Relaxed structures from a DFT study of interstitial H at the coincidence interface of Al3Sc(111) with two sheets of graphene

They can include metastable forms and reference structures, such as a clean host or a free molecule. Learned potentials proposed many of the starting structures, and made any amorphous part.

A periodic cell (Al54C64HSc18), relaxed in r2SCAN+rVV10 with the first 44 atoms held:
137
Lattice="8.6554 4.9972 0 -8.6554 4.9972 0 0 0 22.6063" pbc="T T T"
C -0.731 1.244 16.466
C 2.155 1.244 16.472
C -2.894 2.493 16.453
C -0.009 2.493 16.47
C 1.433 2.492 16.475
C 4.319 2.493 16.47
C -5.058 3.741 16.466
C -2.172 3.741 16.467
C -0.73 3.742 16.472
C 2.155 3.742 16.477
C 3.598 3.743 16.466
C 6.482 3.743 16.467
C -7.221 4.992 16.475
C -4.337 4.991 16.477
C -2.893 4.991 16.479
C -0.01 4.992 16.477
C 1.433 4.992 16.479
C 4.319 4.992 16.453
C 5.761 4.992 16.453
C 8.646 4.992 16.477
C -5.058 6.242 16.475
C -2.172 6.242 16.477
C -0.73 6.241 16.475
C 2.155 6.242 16.467
C 3.598 6.241 16.453
C 6.482 6.241 16.453
C -2.894 7.49 16.472
C -0.008 7.489 16.477
C 1.434 7.49 16.472
C 4.319 7.49 16.453
C -0.73 8.739 16.479
C 2.155 8.739 16.47
Al -2.2 2.061 20.087
Al 0.738 2.064 20.078
Al -6.503 4.604 20.078
Al -0.728 4.604 20.079
Al 5.04 4.607 20.087
Al -5.081 7.057 20.078
Al -2.149 7.057 20.079
Al 0.686 7.061 20.079
Al 3.625 7.058 20.087
Sc -3.615 4.575 20.22
Sc 2.155 4.575 20.22
Sc 7.925 4.575 20.22
Al -0.732 1.254 2.306
Sc 2.154 1.255 2.303
Al -5.061 3.752 2.307
Al -2.177 3.754 2.305
Al 0.709 3.753 2.307
Al 3.592 3.755 2.306
Al 6.48 3.753 2.311
Al -3.617 6.249 2.304
Sc -0.732 6.251 2.299
Al 2.153 6.252 2.305
Sc 5.038 6.251 2.299
Al 0.708 8.752 2.305
Al -2.174 2.093 4.663
Al 0.711 2.094 4.667
Al 3.601 2.095 4.669
Al -6.501 4.589 4.667
Sc -3.618 4.589 4.665
Al -0.734 4.592 4.668
Sc 2.149 4.592 4.666
Al 5.035 4.594 4.67
Sc 7.925 4.592 4.672
Al -2.171 7.086 4.669
Al 0.712 7.09 4.663
Al 3.598 7.087 4.667
Al 0.675 0.41 7.049
Sc -0.726 2.928 7.013
Sc 5.042 2.932 7.014
Al 6.485 5.416 7.038
Al -0.74 7.942 7.037
Sc 2.154 7.934 7.011
Al -3.614 2.957 7.056
Al 2.155 2.955 7.052
Al -5.04 5.419 7.053
Al -2.203 5.411 7.055
Al 0.731 5.42 7.058
Al 3.566 5.412 7.054
Sc 2.113 1.251 9.344
Sc -0.745 6.269 9.347
Sc 5.031 6.26 9.345
Al -0.801 1.309 9.489
Al -5.023 3.777 9.484
Al -2.215 3.795 9.519
Al 0.735 3.796 9.495
Al 3.559 3.774 9.496
Al 6.509 3.788 9.49
Al -3.631 6.238 9.507
Al 2.157 6.225 9.518
Al 0.71 8.691 9.494
H 0.575 0.357 10.301
C 0.057 0.06 13.138
C -2.106 1.31 13.125
C 0.778 1.31 13.128
C 2.221 1.31 13.118
C -4.271 2.56 13.122
C -1.385 2.559 13.131
C 0.057 2.559 13.132
C 2.943 2.56 13.123
C 4.385 2.559 13.13
C -6.435 3.808 13.133
C -3.549 3.809 13.13
C -2.107 3.808 13.135
C 0.779 3.808 13.137
C 2.221 3.809 13.133
C 5.107 3.808 13.13
C 6.549 3.808 13.138
C -5.712 5.057 13.124
C -4.27 5.057 13.131
C -1.385 5.058 13.144
C 0.057 5.058 13.146
C 2.942 5.057 13.132
C 4.384 5.057 13.122
C 7.27 5.057 13.135
C -3.549 6.307 13.134
C -2.106 6.307 13.144
C 0.778 6.307 13.148
C 2.221 6.307 13.138
C 5.106 6.307 13.114
C -1.385 7.556 13.147
C 0.057 7.556 13.149
C 2.942 7.556 13.131
C 0.778 8.805 13.139
Al 0.735 0.432 22.515
Al -3.617 2.888 22.518
Al 2.154 2.888 22.519
Al -5.079 5.427 22.517
Al -2.151 5.428 22.515
Al 0.69 5.427 22.516
Al 3.619 5.428 22.515
Al 6.462 5.427 22.518
Al -0.731 7.885 22.518
Sc -0.731 2.916 22.58
Sc 5.04 2.916 22.583
Sc 2.154 7.913 22.58

A periodic cell (Al54C64HSc18), relaxed in r2SCAN+rVV10 with the first 44 atoms held:
137
Lattice="8.6554 4.9972 0 -8.6554 4.9972 0 0 0 22.6063" pbc="T T T"
C -0.731 1.244 16.466
C 2.155 1.244 16.472
C -2.894 2.493 16.453
C -0.009 2.493 16.47
C 1.433 2.492 16.475
C 4.319 2.493 16.47
C -5.058 3.741 16.466
C -2.172 3.741 16.467
C -0.73 3.742 16.472
C 2.155 3.742 16.477
C 3.598 3.743 16.466
C 6.482 3.743 16.467
C -7.221 4.992 16.475
C -4.337 4.991 16.477
C -2.893 4.991 16.479
C -0.01 4.992 16.477
C 1.433 4.992 16.479
C 4.319 4.992 16.453
C 5.761 4.992 16.453
C 8.646 4.992 16.477
C -5.058 6.242 16.475
C -2.172 6.242 16.477
C -0.73 6.241 16.475
C 2.155 6.242 16.467
C 3.598 6.241 16.453
C 6.482 6.241 16.453
C -2.894 7.49 16.472
C -0.008 7.489 16.477
C 1.434 7.49 16.472
C 4.319 7.49 16.453
C -0.73 8.739 16.479
C 2.155 8.739 16.47
Al -2.2 2.061 20.087
Al 0.738 2.064 20.078
Al -6.503 4.604 20.078
Al -0.728 4.604 20.079
Al 5.04 4.607 20.087
Al -5.081 7.057 20.078
Al -2.149 7.057 20.079
Al 0.686 7.061 20.079
Al 3.625 7.058 20.087
Sc -3.615 4.575 20.22
Sc 2.155 4.575 20.22
Sc 7.925 4.575 20.22
Al -0.733 1.254 2.306
Sc 2.152 1.252 2.299
Al -5.061 3.751 2.307
Al -2.179 3.752 2.306
Al 0.709 3.751 2.307
Al 3.59 3.753 2.305
Al 6.481 3.752 2.307
Al -3.619 6.25 2.31
Sc -0.733 6.25 2.3
Sc 5.037 6.248 2.304
Al 2.151 6.251 2.306
Al 0.707 8.749 2.305
Al -2.175 2.087 4.666
Al 0.712 2.087 4.668
Al 3.588 2.088 4.669
Al -6.505 4.584 4.664
Sc -3.62 4.585 4.672
Al -0.735 4.585 4.665
Sc 2.148 4.588 4.666
Al 5.035 4.58 4.672
Sc 7.923 4.588 4.665
Al -2.172 7.084 4.67
Al 0.706 7.085 4.667
Al 3.593 7.084 4.667
Sc -0.742 2.919 7.013
Sc 5.034 2.917 7.015
Al -3.621 2.966 7.048
Al -5.051 5.421 7.038
Al -2.193 5.42 7.039
Sc 2.154 7.915 7.012
Al 0.686 0.409 7.057
Al 2.148 2.958 7.052
Al 0.725 5.407 7.058
Al 3.572 5.407 7.054
Al 6.494 5.407 7.054
Al -0.735 7.955 7.053
Sc 2.152 1.271 9.345
Sc -0.743 6.269 9.346
Sc 5.032 6.305 9.345
Al -0.725 1.225 9.485
Al -5.132 3.798 9.489
Al -2.113 3.799 9.495
Al 0.748 3.779 9.519
Al 3.567 3.786 9.497
Al 6.497 3.786 9.506
Al -3.623 6.225 9.491
Al 2.137 6.225 9.495
Al 0.662 8.778 9.516
H -3.617 3.086 10.3
C 0.061 0.073 13.134
C -2.101 1.322 13.122
C 0.782 1.322 13.123
C 2.225 1.322 13.118
C -4.267 2.573 13.126
C -1.381 2.572 13.128
C 0.061 2.572 13.13
C 2.947 2.572 13.123
C 4.389 2.572 13.13
C -6.431 3.821 13.135
C -3.545 3.821 13.133
C -2.103 3.821 13.134
C 0.783 3.821 13.135
C 2.225 3.821 13.133
C 5.111 3.82 13.128
C 6.553 3.821 13.135
C -5.708 5.069 13.127
C -4.266 5.07 13.134
C -1.381 5.071 13.143
C 0.061 5.071 13.145
C 2.946 5.07 13.132
C 4.388 5.069 13.122
C 7.275 5.07 13.132
C -3.545 6.319 13.135
C -2.102 6.32 13.144
C 0.783 6.319 13.147
C 2.225 6.319 13.138
C 5.11 6.319 13.114
C -1.381 7.569 13.145
C 0.061 7.569 13.148
C 2.946 7.569 13.133
C 0.783 8.818 13.14
Al 0.733 0.43 22.516
Al -3.617 2.885 22.519
Al 2.153 2.885 22.515
Al -5.081 5.425 22.517
Al -2.153 5.426 22.517
Al 0.69 5.426 22.516
Al 3.617 5.426 22.519
Al 6.461 5.425 22.519
Al -0.732 7.882 22.516
Sc -0.732 2.915 22.58
Sc 5.038 2.913 22.583
Sc 2.153 7.912 22.58

A periodic cell (Al54C64Sc18), relaxed in r2SCAN+rVV10 with the first 44 atoms held:
136
Lattice="8.6554 4.9972 0 -8.6554 4.9972 0 0 0 22.6063" pbc="T T T"
C -0.731 1.244 16.466
C 2.155 1.244 16.472
C -2.894 2.493 16.453
C -0.009 2.493 16.47
C 1.433 2.492 16.475
C 4.319 2.493 16.47
C -5.058 3.741 16.466
C -2.172 3.741 16.467
C -0.73 3.742 16.472
C 2.155 3.742 16.477
C 3.598 3.743 16.466
C 6.482 3.743 16.467
C -7.221 4.992 16.475
C -4.337 4.991 16.477
C -2.893 4.991 16.479
C -0.01 4.992 16.477
C 1.433 4.992 16.479
C 4.319 4.992 16.453
C 5.761 4.992 16.453
C 8.646 4.992 16.477
C -5.058 6.242 16.475
C -2.172 6.242 16.477
C -0.73 6.241 16.475
C 2.155 6.242 16.467
C 3.598 6.241 16.453
C 6.482 6.241 16.453
C -2.894 7.49 16.472
C -0.008 7.489 16.477
C 1.434 7.49 16.472
C 4.319 7.49 16.453
C -0.73 8.739 16.479
C 2.155 8.739 16.47
Al -2.2 2.061 20.087
Al 0.738 2.064 20.078
Al -6.503 4.604 20.078
Al -0.728 4.604 20.079
Al 5.04 4.607 20.087
Al -5.081 7.057 20.078
Al -2.149 7.057 20.079
Al 0.686 7.061 20.079
Al 3.625 7.058 20.087
Sc -3.615 4.575 20.22
Sc 2.155 4.575 20.22
Sc 7.925 4.575 20.22
Al -0.735 1.254 2.307
Sc 2.15 1.254 2.302
Al -5.062 3.754 2.308
Al -2.18 3.754 2.307
Al 0.708 3.754 2.308
Al 3.59 3.754 2.307
Al 6.478 3.753 2.308
Al -3.62 6.251 2.307
Sc -0.735 6.251 2.302
Al 2.15 6.251 2.307
Sc 5.036 6.251 2.302
Al 0.705 8.752 2.307
Al -2.18 2.091 4.667
Al 0.709 2.09 4.668
Al 3.59 2.091 4.667
Al -6.507 4.59 4.668
Sc -3.622 4.59 4.673
Al -0.737 4.59 4.668
Sc 2.148 4.59 4.673
Al 5.034 4.59 4.668
Sc 7.918 4.59 4.673
Al -2.177 7.087 4.668
Al 0.705 7.088 4.667
Al 3.594 7.087 4.668
Sc -0.739 2.929 7.002
Sc 5.032 2.928 7.002
Sc 2.146 7.926 7.001
Al 0.682 0.416 7.063
Al -3.624 2.957 7.062
Al 2.147 2.957 7.062
Al -5.046 5.415 7.063
Al -2.204 5.413 7.064
Al 0.724 5.414 7.064
Al 3.567 5.414 7.063
Al 6.494 5.415 7.064
Al -0.739 7.954 7.063
Sc 2.144 1.27 9.36
Sc -0.741 6.267 9.361
Sc 5.029 6.267 9.361
Al -0.741 1.239 9.495
Al -5.042 3.782 9.495
Al -2.209 3.782 9.504
Al 0.727 3.781 9.504
Al 3.559 3.782 9.494
Al 6.498 3.782 9.503
Al -3.626 6.238 9.505
Al 2.144 6.238 9.502
Al 0.676 8.78 9.501
C 0.063 0.099 13.13
C -2.099 1.349 13.117
C 0.784 1.349 13.118
C 2.227 1.349 13.111
C -4.265 2.599 13.117
C -1.379 2.598 13.124
C 0.063 2.599 13.125
C 2.949 2.599 13.118
C 4.391 2.598 13.126
C -6.429 3.847 13.129
C -3.543 3.848 13.125
C -2.101 3.848 13.129
C 0.785 3.847 13.131
C 2.227 3.848 13.128
C 5.113 3.847 13.125
C 6.555 3.847 13.132
C -5.706 5.096 13.119
C -4.264 5.097 13.127
C -1.379 5.097 13.137
C 0.063 5.097 13.14
C 2.948 5.096 13.127
C 4.39 5.096 13.117
C 7.277 5.096 13.128
C -3.543 6.346 13.13
C -2.1 6.346 13.138
C 0.784 6.346 13.142
C 2.227 6.346 13.133
C 5.112 6.346 13.107
C -1.379 7.595 13.141
C 0.063 7.595 13.143
C 2.948 7.595 13.127
C 0.784 8.844 13.135
Al 0.732 0.431 22.517
Al -3.618 2.888 22.519
Al 2.152 2.887 22.518
Al -5.081 5.427 22.517
Al -2.153 5.428 22.518
Al 0.689 5.427 22.518
Al 3.617 5.428 22.518
Al 6.46 5.427 22.518
Al -0.733 7.884 22.518
Sc -0.732 2.916 22.58
Sc 5.037 2.916 22.58
Sc 2.152 7.913 22.58

A slab (Al54C64Sc18), relaxed in r2SCAN+rVV10 with the first 44 atoms held:
136
Lattice="8.6554 4.9972 0 -8.6554 4.9972 0 0 0 32.02" pbc="T T F"
C -2.894 2.493 9.842
C 4.319 4.992 9.841
C 5.761 4.992 9.842
C 3.598 6.241 9.842
C 6.482 6.241 9.841
C 4.319 7.49 9.841
C -0.731 1.244 9.855
C 2.155 1.244 9.861
C -0.009 2.493 9.859
C 1.433 2.492 9.864
C 4.319 2.493 9.859
C -5.058 3.742 9.855
C -2.173 3.742 9.856
C -0.73 3.742 9.86
C 2.155 3.742 9.866
C 3.598 3.743 9.855
C 6.482 3.743 9.856
C -7.221 4.992 9.864
C -4.337 4.992 9.866
C -2.894 4.992 9.867
C -0.01 4.992 9.865
C 1.433 4.992 9.867
C 8.646 4.992 9.866
C -5.059 6.242 9.864
C -2.172 6.242 9.865
C -0.73 6.241 9.863
C 2.155 6.242 9.856
C -2.894 7.49 9.86
C -0.009 7.489 9.865
C 1.434 7.49 9.86
C -0.731 8.739 9.867
C 2.155 8.739 9.859
Al -2.2 2.061 13.476
Al 0.738 2.064 13.467
Al -6.503 4.604 13.467
Al -0.728 4.604 13.467
Al 5.04 4.607 13.476
Al -5.082 7.057 13.467
Al -2.149 7.057 13.467
Al 0.686 7.061 13.467
Al 3.625 7.058 13.476
Sc -3.615 4.575 13.608
Sc 2.155 4.575 13.608
Sc 7.925 4.575 13.608
C -2.131 1.23 6.477
C 0.753 1.23 6.479
C -4.295 2.48 6.477
C -1.41 2.479 6.478
C 0.033 2.48 6.479
C 2.917 2.479 6.479
C -6.459 3.729 6.478
C -3.574 3.728 6.478
C -2.131 3.729 6.478
C 0.753 3.728 6.479
C 2.197 3.729 6.479
C 5.081 3.728 6.478
C -8.623 4.978 6.479
C -5.738 4.978 6.479
C -4.295 4.978 6.479
C -1.411 4.978 6.479
C 0.033 4.978 6.479
C 2.917 4.978 6.478
C 4.36 4.978 6.477
C 7.245 4.978 6.478
C -6.459 6.227 6.479
C -3.574 6.227 6.479
C -2.131 6.227 6.479
C 0.753 6.227 6.479
C 2.197 6.227 6.478
C 5.081 6.227 6.476
C -4.295 7.477 6.479
C -1.411 7.476 6.479
C 0.033 7.477 6.479
C 2.917 7.476 6.477
C -2.131 8.726 6.478
C 0.753 8.726 6.479
Al 0.732 0.431 15.908
Al -3.618 2.888 15.91
Al 2.152 2.887 15.91
Al -5.081 5.427 15.908
Al -2.153 5.428 15.908
Al 0.689 5.427 15.908
Al 3.617 5.428 15.909
Al 6.46 5.427 15.909
Al -0.733 7.885 15.91
Sc -0.732 2.916 15.972
Sc 5.037 2.916 15.972
Sc 2.152 7.913 15.972
Al -0.735 1.254 18.307
Sc 2.151 1.254 18.301
Al -5.062 3.753 18.309
Al -2.18 3.754 18.308
Al 0.708 3.753 18.308
Al 3.59 3.754 18.308
Al 6.478 3.753 18.309
Al -3.62 6.251 18.307
Sc -0.735 6.251 18.301
Al 2.15 6.251 18.307
Sc 5.036 6.251 18.301
Al 0.705 8.751 18.307
Al -2.179 2.091 20.669
Al 0.709 2.09 20.67
Al 3.591 2.091 20.669
Al -6.507 4.589 20.67
Sc -3.622 4.59 20.677
Al -0.737 4.589 20.67
Sc 2.148 4.59 20.677
Al 5.033 4.589 20.67
Sc 7.918 4.59 20.677
Al -2.177 7.087 20.67
Al 0.706 7.088 20.669
Al 3.594 7.087 20.67
Sc -0.739 2.928 23.008
Sc 5.032 2.928 23.008
Sc 2.146 7.925 23.008
Al 0.681 0.415 23.068
Al -3.624 2.957 23.067
Al 2.147 2.957 23.067
Al -5.045 5.413 23.068
Al -2.204 5.412 23.068
Al 0.726 5.413 23.068
Al 3.566 5.412 23.068
Al 6.496 5.413 23.068
Al -0.739 7.955 23.066
Sc 2.144 1.268 25.352
Sc -0.741 6.266 25.352
Sc 5.029 6.266 25.352
Al -0.741 1.243 25.52
Al -5.046 3.779 25.52
Al -2.206 3.779 25.52
Al 0.725 3.779 25.52
Al 3.564 3.779 25.52
Al 6.495 3.779 25.52
Al -3.626 6.24 25.52
Al 2.144 6.24 25.52
Al 0.679 8.776 25.52

A slab (Al54C64HSc18), relaxed in r2SCAN+rVV10 with the first 44 atoms held:
137
Lattice="8.6554 4.9972 0 -8.6554 4.9972 0 0 0 32.02" pbc="T T F"
C -2.894 2.493 9.842
C 4.319 4.992 9.841
C 5.761 4.992 9.842
C 3.598 6.241 9.842
C 6.482 6.241 9.841
C 4.319 7.49 9.841
C -0.731 1.244 9.855
C 2.155 1.244 9.86
C -0.009 2.493 9.859
C 1.433 2.492 9.864
C 4.319 2.493 9.859
C -5.058 3.741 9.855
C -2.172 3.741 9.856
C -0.73 3.742 9.86
C 2.155 3.742 9.866
C 3.598 3.743 9.855
C 6.482 3.743 9.856
C -7.221 4.992 9.864
C -4.337 4.991 9.866
C -2.893 4.991 9.867
C -0.01 4.992 9.865
C 1.433 4.992 9.867
C 8.646 4.992 9.866
C -5.058 6.242 9.864
C -2.172 6.242 9.865
C -0.73 6.241 9.863
C 2.155 6.242 9.856
C -2.894 7.49 9.86
C -0.008 7.489 9.865
C 1.434 7.49 9.86
C -0.73 8.739 9.867
C 2.155 8.739 9.859
Al -2.2 2.061 13.476
Al 0.738 2.064 13.467
Al -6.503 4.604 13.467
Al -0.728 4.604 13.467
Al 5.04 4.607 13.476
Al -5.081 7.057 13.467
Al -2.149 7.057 13.467
Al 0.686 7.061 13.467
Al 3.625 7.058 13.476
Sc -3.615 4.575 13.609
Sc 2.155 4.575 13.609
Sc 7.925 4.575 13.609
C 0.146 0.291 6.475
C -2.018 1.54 6.473
C 0.867 1.54 6.475
C 2.31 1.54 6.475
C -4.181 2.789 6.473
C -1.297 2.789 6.474
C 0.146 2.789 6.475
C 3.031 2.789 6.475
C 4.474 2.789 6.475
C -6.345 4.039 6.475
C -3.461 4.038 6.474
C -2.018 4.039 6.475
C 0.867 4.038 6.475
C 2.31 4.039 6.475
C 5.195 4.038 6.473
C 6.638 4.039 6.474
C -5.625 5.287 6.475
C -4.181 5.288 6.475
C -1.297 5.287 6.475
C 0.146 5.288 6.475
C 3.031 5.287 6.474
C 4.474 5.288 6.473
C 7.358 5.287 6.474
C -3.461 6.537 6.475
C -2.018 6.537 6.475
C 0.867 6.537 6.475
C 2.31 6.537 6.474
C 5.195 6.537 6.473
C -1.297 7.786 6.475
C 0.146 7.786 6.475
C 3.031 7.786 6.474
C 0.867 9.035 6.475
Al 0.731 0.431 15.908
Al -3.618 2.887 15.911
Al 2.152 2.886 15.909
Al -5.082 5.427 15.908
Al -2.153 5.427 15.909
Al 0.688 5.427 15.908
Al 3.615 5.426 15.912
Al 6.459 5.427 15.909
Al -0.733 7.884 15.91
Sc -0.733 2.916 15.971
Sc 5.038 2.915 15.97
Sc 2.152 7.913 15.97
Al -0.735 1.253 18.307
Sc 2.15 1.253 18.299
Al -5.062 3.753 18.306
Al -2.18 3.753 18.308
Al 0.709 3.753 18.307
Al 3.59 3.752 18.309
Al 6.478 3.753 18.307
Al -3.62 6.25 18.306
Al 2.149 6.25 18.307
Sc -0.735 6.25 18.3
Sc 5.035 6.25 18.302
Al 0.704 8.751 18.306
Al -2.183 2.089 20.67
Al 0.705 2.09 20.661
Al 3.588 2.088 20.665
Al -6.509 4.587 20.665
Sc -3.624 4.584 20.681
Al -0.738 4.587 20.662
Sc 2.149 4.591 20.684
Al 5.03 4.584 20.668
Sc 7.913 4.59 20.681
Al -2.181 7.087 20.664
Al 0.702 7.087 20.665
Al 3.588 7.088 20.666
Al 0.697 0.413 23.038
Sc -0.737 2.928 23
Sc 5.024 2.923 22.998
Al -2.198 5.427 23.037
Sc 2.14 7.919 22.998
Al -3.626 2.956 23.086
Al 2.144 2.955 23.067
Al -5.046 5.408 23.072
Al 0.725 5.411 23.07
Al 3.579 5.418 23.081
Al 6.494 5.41 23.089
Al -0.744 7.954 23.068
Sc 2.126 1.264 25.344
Sc -0.755 6.254 25.344
Sc 5.045 6.276 25.392
Al -0.713 1.193 25.478
Al 6.477 3.748 25.523
Al -5.081 3.778 25.522
Al -2.236 3.829 25.478
Al 0.7 3.765 25.497
Al 3.55 3.771 25.526
Al 2.131 6.235 25.529
Al -3.648 6.252 25.534
Al 0.675 8.752 25.53
H -2.067 2.169 26.35

A slab (Al54C64HSc18), relaxed in r2SCAN+rVV10 with the first 44 atoms held:
137
Lattice="8.6554 4.9972 0 -8.6554 4.9972 0 0 0 32.02" pbc="T T F"
C -2.894 2.493 9.842
C 4.319 4.992 9.841
C 5.761 4.992 9.842
C 3.598 6.241 9.842
C 6.482 6.241 9.841
C 4.319 7.49 9.841
C -0.731 1.244 9.855
C 2.155 1.244 9.86
C -0.009 2.493 9.859
C 1.433 2.492 9.864
C 4.319 2.493 9.859
C -5.058 3.741 9.855
C -2.172 3.741 9.856
C -0.73 3.742 9.86
C 2.155 3.742 9.866
C 3.598 3.743 9.855
C 6.482 3.743 9.856
C -7.221 4.992 9.864
C -4.337 4.991 9.866
C -2.893 4.991 9.867
C -0.01 4.992 9.865
C 1.433 4.992 9.867
C 8.646 4.992 9.866
C -5.058 6.242 9.864
C -2.172 6.242 9.865
C -0.73 6.241 9.863
C 2.155 6.242 9.856
C -2.894 7.49 9.86
C -0.008 7.489 9.865
C 1.434 7.49 9.86
C -0.73 8.739 9.867
C 2.155 8.739 9.859
Al -2.2 2.061 13.476
Al 0.738 2.064 13.467
Al -6.503 4.604 13.467
Al -0.728 4.604 13.467
Al 5.04 4.607 13.476
Al -5.081 7.057 13.467
Al -2.149 7.057 13.467
Al 0.686 7.061 13.467
Al 3.625 7.058 13.476
Sc -3.615 4.575 13.609
Sc 2.155 4.575 13.609
Sc 7.925 4.575 13.609
C -1.015 0.658 6.464
C 0.429 0.658 6.464
C -3.179 1.907 6.463
C -1.735 1.908 6.463
C 1.149 1.907 6.465
C 2.592 1.908 6.465
C -5.342 3.157 6.463
C -3.899 3.157 6.463
C -1.015 3.156 6.464
C 0.429 3.157 6.465
C 3.313 3.156 6.465
C 4.756 3.157 6.464
C -7.506 4.406 6.464
C -6.063 4.406 6.464
C -3.179 4.406 6.465
C -1.735 4.406 6.465
C 1.149 4.406 6.465
C 2.592 4.406 6.464
C 5.477 4.406 6.463
C 6.92 4.406 6.464
C -5.342 5.655 6.465
C -3.899 5.655 6.465
C -1.015 5.655 6.465
C 0.429 5.655 6.465
C 3.313 5.655 6.463
C 4.756 5.655 6.462
C -3.179 6.904 6.465
C -1.735 6.905 6.465
C 1.149 6.904 6.464
C 2.592 6.905 6.463
C -1.015 8.154 6.465
C 0.429 8.154 6.465
Al 0.734 0.432 15.908
Al -3.617 2.888 15.91
Al 2.153 2.888 15.911
Al -5.08 5.427 15.909
Al -2.151 5.428 15.906
Al 0.689 5.427 15.907
Al 3.618 5.428 15.907
Al 6.461 5.427 15.91
Al -0.732 7.885 15.91
Sc -0.731 2.916 15.973
Sc 5.039 2.916 15.976
Sc 2.153 7.913 15.973
Al -0.733 1.254 18.308
Sc 2.153 1.255 18.304
Al -5.062 3.752 18.309
Al -2.178 3.754 18.308
Al 0.708 3.753 18.309
Al 3.59 3.755 18.308
Al 6.479 3.752 18.313
Al -3.618 6.249 18.306
Sc -0.733 6.25 18.299
Al 2.152 6.252 18.306
Sc 5.037 6.251 18.3
Al 0.706 8.751 18.307
Al -2.175 2.093 20.668
Al 0.709 2.094 20.671
Al 3.599 2.095 20.673
Al -6.503 4.588 20.671
Sc -3.62 4.589 20.671
Al -0.736 4.591 20.673
Sc 2.148 4.592 20.672
Al 5.033 4.593 20.674
Sc 7.923 4.592 20.677
Al -2.173 7.085 20.673
Al 0.71 7.091 20.666
Al 3.597 7.087 20.671
Sc -0.728 2.927 23.022
Sc 5.04 2.932 23.022
Al 6.483 5.416 23.044
Al -0.742 7.942 23.041
Sc 2.152 7.934 23.02
Al 0.673 0.41 23.055
Al -3.616 2.958 23.063
Al 2.153 2.956 23.06
Al -5.042 5.419 23.061
Al -2.205 5.411 23.061
Al 0.73 5.419 23.065
Al 3.564 5.411 23.061
Sc 2.107 1.25 25.343
Sc -0.747 6.271 25.342
Sc 5.029 6.261 25.342
Al -0.804 1.311 25.511
Al -5.028 3.775 25.509
Al -2.215 3.795 25.539
Al 0.73 3.798 25.511
Al 3.56 3.772 25.522
Al 6.501 3.785 25.508
Al -3.635 6.242 25.523
Al 2.154 6.229 25.539
Al 0.708 8.69 25.511
H 0.573 0.363 26.331

A slab (Al54C64Sc18), relaxed in r2SCAN+rVV10 with the first 44 atoms held:
136
Lattice="8.6554 4.9972 0 -8.6554 4.9972 0 0 0 32.02" pbc="T T F"
C -2.894 2.493 9.842
C 4.319 4.992 9.841
C 5.761 4.992 9.842
C 3.598 6.241 9.842
C 6.482 6.241 9.841
C 4.319 7.49 9.841
C -0.731 1.244 9.855
C 2.155 1.244 9.86
C -0.009 2.493 9.859
C 1.433 2.492 9.864
C 4.319 2.493 9.859
C -5.058 3.741 9.855
C -2.172 3.741 9.856
C -0.73 3.742 9.86
C 2.155 3.742 9.866
C 3.598 3.743 9.855
C 6.482 3.743 9.856
C -7.221 4.992 9.864
C -4.337 4.991 9.866
C -2.893 4.991 9.867
C -0.01 4.992 9.865
C 1.433 4.992 9.867
C 8.646 4.992 9.866
C -5.058 6.242 9.864
C -2.172 6.242 9.865
C -0.73 6.241 9.863
C 2.155 6.242 9.856
C -2.894 7.49 9.86
C -0.008 7.489 9.865
C 1.434 7.49 9.86
C -0.73 8.739 9.867
C 2.155 8.739 9.859
Al -2.2 2.061 13.476
Al 0.738 2.064 13.467
Al -6.503 4.604 13.467
Al -0.728 4.604 13.467
Al 5.04 4.607 13.476
Al -5.081 7.057 13.467
Al -2.149 7.057 13.467
Al 0.686 7.061 13.467
Al 3.625 7.058 13.476
Sc -3.615 4.575 13.609
Sc 2.155 4.575 13.609
Sc 7.925 4.575 13.609
C -0.849 1.102 6.482
C 0.595 1.102 6.483
C -3.012 2.351 6.481
C -1.569 2.352 6.482
C 1.315 2.351 6.483
C 2.759 2.352 6.483
C -5.176 3.6 6.482
C -3.733 3.601 6.482
C -0.849 3.6 6.483
C 0.595 3.601 6.483
C 3.479 3.6 6.483
C 4.922 3.601 6.482
C -7.34 4.85 6.483
C -3.012 4.85 6.483
C 1.315 4.85 6.484
C 5.643 4.85 6.481
C -5.897 4.85 6.483
C -1.569 4.85 6.483
C 2.759 4.85 6.482
C 7.086 4.85 6.482
C -5.176 6.099 6.483
C -3.733 6.099 6.483
C -0.849 6.099 6.484
C 0.595 6.099 6.483
C 3.479 6.099 6.482
C 4.922 6.099 6.481
C -3.012 7.348 6.483
C -1.569 7.349 6.483
C 1.315 7.348 6.483
C 2.759 7.349 6.482
C -0.849 8.598 6.483
C 0.595 8.598 6.483
Al 0.732 0.431 15.909
Al -3.618 2.888 15.911
Al 2.152 2.887 15.91
Al -5.081 5.427 15.909
Al -2.153 5.428 15.909
Al 0.689 5.427 15.909
Al 3.617 5.428 15.91
Al 6.46 5.427 15.91
Al -0.733 7.884 15.91
Sc -0.732 2.916 15.972
Sc 5.037 2.916 15.972
Sc 2.152 7.913 15.972
Al -0.735 1.254 18.307
Sc 2.151 1.254 18.301
Al -5.062 3.753 18.309
Al -2.18 3.754 18.308
Al 0.709 3.753 18.309
Al 3.59 3.754 18.308
Al 6.478 3.753 18.309
Al -3.62 6.251 18.307
Sc -0.735 6.251 18.301
Al 2.15 6.251 18.307
Sc 5.036 6.251 18.302
Al 0.705 8.751 18.307
Al -2.179 2.09 20.669
Al 0.709 2.09 20.67
Al 3.591 2.091 20.669
Al -6.507 4.589 20.67
Sc -3.622 4.59 20.677
Al -0.737 4.589 20.67
Sc 2.148 4.59 20.677
Al 5.034 4.589 20.67
Sc 7.919 4.59 20.677
Al -2.177 7.087 20.67
Al 0.706 7.088 20.669
Al 3.594 7.087 20.67
Sc -0.738 2.928 23.008
Sc 5.032 2.927 23.008
Sc 2.147 7.925 23.008
Al 0.681 0.415 23.068
Al -3.624 2.957 23.067
Al 2.147 2.957 23.067
Al -5.045 5.413 23.068
Al -2.204 5.412 23.068
Al 0.726 5.413 23.068
Al 3.566 5.412 23.068
Al 6.496 5.413 23.068
Al -0.738 7.954 23.067
Sc 2.144 1.268 25.352
Sc -0.741 6.266 25.352
Sc 5.029 6.266 25.352
Al -0.741 1.243 25.52
Al -5.045 3.779 25.52
Al -2.206 3.779 25.52
Al 0.725 3.779 25.52
Al 3.564 3.779 25.52
Al 6.495 3.779 25.52
Al -3.626 6.24 25.52
Al 2.145 6.24 25.52
Al 0.679 8.776 25.52
